Relaxed structures: R-3m Sb2Te3(0001) on P4/nmm BiOF(001)

7 cells of Sb2Te3(0001) on 8 of BiOF(001), with [10-10] along [100]; the film is strained by +0.5% and −0.5% in the plane and +0.0% along its normal. The learned potential PET-MAD placed the film on the substrate, for up to three pairs of terminations. DFT then relaxed up to 6 Å on each side of the interface, with the rest of the substrate held and the rest of the film rigid, and the same atoms of each slab alone.

The interface (48 Bi, 48 F, 48 O, 42 Sb and 63 Te atoms), relaxed in r2SCAN+rVV10:
249
Lattice="-7.4578 0 0 -3.7289 -14.9156 0 0 0 61.44" pbc="T T F"
F -9.186 -14.742 6.953
F -5.457 -14.742 6.953
F -9.186 -11.014 6.953
F -5.457 -11.014 6.953
F -9.186 -7.285 6.953
F -5.457 -7.285 6.953
F -5.457 -3.556 6.953
F -1.728 -3.556 6.953
Bi -7.56 -13.169 7.777
Bi -3.831 -13.169 7.777
Bi -7.56 -9.441 7.777
Bi -3.831 -9.441 7.777
Bi -7.56 -5.712 7.777
Bi -3.831 -5.712 7.777
Bi -7.56 -1.983 7.777
Bi -3.831 -1.983 7.777
O -9.342 -13.069 9.085
O -5.614 -13.069 9.085
O -7.473 -11.209 9.084
O -3.745 -11.209 9.084
O -9.342 -9.34 9.085
O -5.614 -9.34 9.085
O -7.473 -7.48 9.084
O -3.745 -7.48 9.084
O -5.614 -5.611 9.085
O -1.885 -5.611 9.085
O -7.473 -3.751 9.084
O -3.744 -3.751 9.084
O -5.614 -1.882 9.085
O -1.885 -1.882 9.085
O -3.745 -0.022 9.084
O -0.016 -0.022 9.084
Bi -9.367 -11.247 10.373
Bi -5.639 -11.247 10.373
Bi -5.639 -7.518 10.373
Bi -1.91 -7.518 10.373
Bi -5.639 -3.789 10.373
Bi -1.91 -3.789 10.373
Bi -5.639 -0.06 10.373
Bi -1.91 -0.06 10.373
F -7.409 -12.978 11.246
F -3.68 -12.978 11.246
F -7.409 -9.249 11.246
F -3.68 -9.249 11.246
F -7.409 -5.52 11.246
F -3.68 -5.52 11.246
F -7.409 -1.791 11.246
F -3.68 -1.791 11.246
F -9.322 -11.187 13.126
F -5.593 -11.187 13.126
F -5.593 -7.458 13.126
F -1.864 -7.458 13.126
F -5.593 -3.729 13.126
F -1.864 -3.729 13.126
F -5.593 0 13.126
F -1.864 0 13.126
Bi -7.458 -13.051 13.976
Bi -3.729 -13.051 13.976
Bi -7.458 -9.322 13.976
Bi -3.729 -9.322 13.976
Bi -7.458 -5.593 13.976
Bi -3.729 -5.593 13.976
Bi -7.458 -1.864 13.976
Bi -3.729 -1.864 13.976
O -9.322 -13.051 15.273
O -5.593 -13.051 15.273
O -7.458 -11.187 15.273
O -3.729 -11.187 15.273
O -9.322 -9.322 15.273
O -5.593 -9.322 15.273
O -7.458 -7.458 15.273
O -3.729 -7.458 15.273
O -5.593 -5.593 15.273
O -1.864 -5.593 15.273
O -7.458 -3.729 15.273
O -3.729 -3.729 15.273
O -5.593 -1.864 15.273
O -1.864 -1.864 15.273
O -3.729 0 15.273
O 0 0 15.273
Bi -9.322 -11.187 16.571
Bi -5.593 -11.187 16.571
Bi -5.593 -7.458 16.571
Bi -1.864 -7.458 16.571
Bi -5.593 -3.729 16.571
Bi -1.864 -3.729 16.571
Bi -5.593 0 16.571
Bi -1.864 0 16.571
F -7.458 -13.051 17.421
F -3.729 -13.051 17.421
F -7.458 -9.322 17.421
F -3.729 -9.322 17.421
F -7.458 -5.593 17.421
F -3.729 -5.593 17.421
F -7.458 -1.864 17.421
F -3.729 -1.864 17.421
F -5.704 -14.887 19.323
F -5.606 -11.291 19.317
F -9.326 -11.091 19.322
F -1.982 -7.487 19.318
F -5.428 -7.383 19.315
F -5.784 -3.73 19.308
F -1.696 -3.725 19.321
F -5.429 -0.075 19.313
Bi -7.428 -13.075 20.181
Bi -3.776 -13.012 20.184
Bi -7.505 -9.368 20.183
Bi -3.696 -9.301 20.182
Bi -3.749 -5.672 20.174
Bi -7.461 -5.53 20.174
Bi -7.459 -1.931 20.174
Bi -3.747 -1.789 20.173
O -3.744 -14.897 21.446
O -9.336 -13.055 21.424
O -5.607 -9.316 21.422
O -7.47 -7.478 21.443
O -5.601 -5.584 21.443
O -3.707 -3.728 21.43
O -5.597 -1.879 21.444
O -5.591 -13.057 21.502
O -7.465 -11.183 21.476
O -3.734 -11.194 21.476
O -9.319 -9.322 21.5
O -3.715 -7.456 21.501
O -1.868 -5.606 21.508
O -7.485 -3.731 21.497
O -1.866 -1.853 21.509
O -3.711 -0.004 21.503
Bi -9.272 -7.457 22.735
Bi -1.817 -0.006 22.737
Bi -9.303 -11.318 22.784
Bi -5.574 -11.059 22.779
Bi -5.66 -7.462 22.781
Bi -5.509 -3.73 22.76
Bi -1.949 -3.731 22.763
Bi -5.661 -0.002 22.779
F -3.498 -13.107 23.575
F -7.739 -12.943 23.598
F -4.013 -9.433 23.604
F -7.234 -9.258 23.582
F -7.399 -5.858 23.59
F -3.784 -5.349 23.575
F -3.795 -2.1 23.576
F -7.385 -1.609 23.589
Te -9.286 -14.396 26.427
Te -5.561 -12.263 26.394
Te -9.287 -10.113 26.398
Te -5.558 -7.98 26.43
Te -1.846 -5.859 26.415
Te -5.569 -3.732 26.435
Te -1.847 -1.608 26.414
Sb -4.312 -14.406 28.103
Sb -8.031 -12.236 28.083
Sb -4.302 -10.143 28.083
Sb -8.04 -7.975 28.106
Sb -4.303 -5.871 28.088
Sb -8.043 -3.734 28.118
Sb -4.306 -1.593 28.087
Te -6.807 -14.385 30.086
Te -3.076 -12.254 30.082
Te -6.804 -10.129 30.083
Te -3.078 -7.998 30.088
Te -6.805 -5.868 30.085
Te -3.078 -3.732 30.106
Te -6.809 -1.602 30.086
Sb -9.286 -14.385 32.067
Sb -5.557 -12.254 32.067
Sb -9.286 -10.123 32.067
Sb -5.557 -7.993 32.067
Sb -1.828 -5.862 32.067
Sb -5.557 -3.731 32.067
Sb -1.828 -1.6 32.067
Te -4.312 -14.388 33.769
Te -8.041 -12.257 33.769
Te -4.312 -10.126 33.769
Te -8.041 -7.995 33.769
Te -4.312 -5.864 33.769
Te -8.041 -3.734 33.769
Te -4.312 -1.603 33.769
Te -6.815 -14.387 36.796
Te -3.086 -12.256 36.796
Te -6.815 -10.125 36.796
Te -3.086 -7.994 36.796
Te -6.815 -5.863 36.796
Te -3.086 -3.733 36.796
Te -6.815 -1.602 36.796
Sb -9.297 -14.386 38.495
Sb -5.568 -12.255 38.495
Sb -9.297 -10.124 38.495
Sb -5.568 -7.993 38.495
Sb -1.839 -5.862 38.495
Sb -5.568 -3.732 38.495
Sb -1.839 -1.601 38.495
Te -4.319 -14.388 40.468
Te -8.048 -12.257 40.468
Te -4.319 -10.126 40.468
Te -8.048 -7.995 40.468
Te -4.319 -5.864 40.468
Te -8.048 -3.734 40.468
Te -4.319 -1.603 40.468
Sb -6.8 -14.385 42.442
Sb -3.071 -12.254 42.442
Sb -6.8 -10.123 42.442
Sb -3.071 -7.993 42.442
Sb -6.8 -5.862 42.442
Sb -3.071 -3.731 42.442
Sb -6.8 -1.6 42.442
Te -9.284 -14.388 44.144
Te -5.555 -12.257 44.144
Te -9.284 -10.126 44.144
Te -5.555 -7.995 44.144
Te -1.826 -5.864 44.144
Te -5.555 -3.734 44.144
Te -1.826 -1.603 44.144
Te -4.329 -14.387 47.17
Te -8.058 -12.256 47.17
Te -4.329 -10.125 47.17
Te -8.058 -7.994 47.17
Te -4.329 -5.863 47.17
Te -8.058 -3.733 47.17
Te -4.329 -1.602 47.17
Sb -6.811 -14.386 48.87
Sb -3.082 -12.255 48.87
Sb -6.811 -10.124 48.87
Sb -3.082 -7.993 48.87
Sb -6.811 -5.862 48.87
Sb -3.082 -3.732 48.87
Sb -6.811 -1.601 48.87
Te -9.282 -14.386 50.836
Te -5.553 -12.255 50.836
Te -9.282 -10.124 50.836
Te -5.553 -7.994 50.836
Te -1.825 -5.863 50.836
Te -5.553 -3.732 50.836
Te -1.825 -1.601 50.836
Sb -4.298 -14.382 52.808
Sb -8.026 -12.251 52.808
Sb -4.298 -10.121 52.808
Sb -8.026 -7.99 52.808
Sb -4.298 -5.859 52.808
Sb -8.026 -3.728 52.808
Sb -4.298 -1.597 52.808
Te -6.778 -14.388 54.499
Te -10.507 -12.258 54.499
Te -6.778 -10.127 54.499
Te -3.049 -7.996 54.499
Te -6.778 -5.865 54.499
Te -3.049 -3.734 54.499
Te -6.778 -1.604 54.499

The strained slab of R-3m Sb2Te3(0001) alone (42 Sb and 63 Te atoms), relaxed in r2SCAN+rVV10:
105
Lattice="-7.4578 0 0 -3.7289 -14.9156 0 0 0 43.2" pbc="T T F"
Te -9.304 -14.387 7.57
Te -5.576 -12.258 7.57
Te -9.304 -10.126 7.569
Te -5.576 -7.997 7.569
Te -1.847 -5.865 7.57
Te -5.575 -3.734 7.572
Te -1.848 -1.603 7.569
Sb -4.322 -14.387 9.261
Sb -8.051 -12.255 9.261
Sb -4.321 -10.125 9.261
Sb -8.052 -7.995 9.26
Sb -4.323 -5.864 9.261
Sb -8.052 -3.731 9.261
Sb -4.322 -1.601 9.261
Te -6.8 -14.386 11.234
Te -3.072 -12.257 11.235
Te -6.8 -10.124 11.233
Te -3.072 -7.994 11.234
Te -6.803 -5.864 11.233
Te -3.073 -3.733 11.235
Te -6.801 -1.601 11.234
Sb -9.27 -14.385 13.2
Sb -5.541 -12.254 13.2
Sb -9.27 -10.123 13.2
Sb -5.541 -7.993 13.2
Sb -1.812 -5.862 13.2
Sb -5.541 -3.731 13.2
Sb -1.812 -1.6 13.2
Te -4.296 -14.388 14.901
Te -8.025 -12.257 14.901
Te -4.296 -10.126 14.901
Te -8.025 -7.995 14.901
Te -4.296 -5.864 14.901
Te -8.025 -3.734 14.901
Te -4.296 -1.603 14.901
Te -6.799 -14.387 17.928
Te -3.07 -12.256 17.928
Te -6.799 -10.125 17.928
Te -3.07 -7.994 17.928
Te -6.799 -5.863 17.928
Te -3.07 -3.733 17.928
Te -6.799 -1.602 17.928
Sb -9.281 -14.386 19.628
Sb -5.552 -12.255 19.628
Sb -9.281 -10.124 19.628
Sb -5.552 -7.993 19.628
Sb -1.824 -5.862 19.628
Sb -5.552 -3.732 19.628
Sb -1.823 -1.601 19.628
Te -4.303 -14.388 21.6
Te -8.032 -12.257 21.6
Te -4.303 -10.126 21.6
Te -8.032 -7.995 21.6
Te -4.303 -5.864 21.6
Te -8.032 -3.734 21.6
Te -4.303 -1.603 21.6
Sb -6.784 -14.385 23.574
Sb -10.513 -12.254 23.574
Sb -6.784 -10.123 23.574
Sb -3.055 -7.993 23.574
Sb -6.784 -5.862 23.574
Sb -3.055 -3.731 23.574
Sb -6.784 -1.6 23.574
Te -9.268 -14.388 25.276
Te -5.539 -12.257 25.276
Te -9.268 -10.126 25.276
Te -5.539 -7.995 25.276
Te -1.81 -5.864 25.276
Te -5.539 -3.734 25.276
Te -1.81 -1.603 25.276
Te -4.313 -14.387 28.303
Te -8.042 -12.256 28.303
Te -4.313 -10.125 28.303
Te -8.042 -7.994 28.303
Te -4.313 -5.863 28.303
Te -8.042 -3.733 28.303
Te -4.313 -1.602 28.303
Sb -6.795 -14.386 30.002
Sb -3.066 -12.255 30.002
Sb -6.795 -10.124 30.002
Sb -3.066 -7.993 30.002
Sb -6.795 -5.862 30.002
Sb -3.066 -3.732 30.002
Sb -6.795 -1.601 30.002
Te -9.267 -14.386 31.968
Te -5.538 -12.255 31.968
Te -9.267 -10.124 31.968
Te -5.538 -7.994 31.968
Te -1.809 -5.863 31.968
Te -5.538 -3.732 31.968
Te -1.809 -1.601 31.968
Sb -4.282 -14.382 33.94
Sb -8.011 -12.251 33.94
Sb -4.282 -10.121 33.94
Sb -8.011 -7.99 33.94
Sb -4.282 -5.859 33.94
Sb -8.011 -3.728 33.94
Sb -4.282 -1.597 33.94
Te -6.762 -14.388 35.632
Te -10.491 -12.258 35.632
Te -6.762 -10.127 35.632
Te -3.033 -7.996 35.632
Te -6.762 -5.865 35.632
Te -3.033 -3.734 35.632
Te -6.762 -1.604 35.632
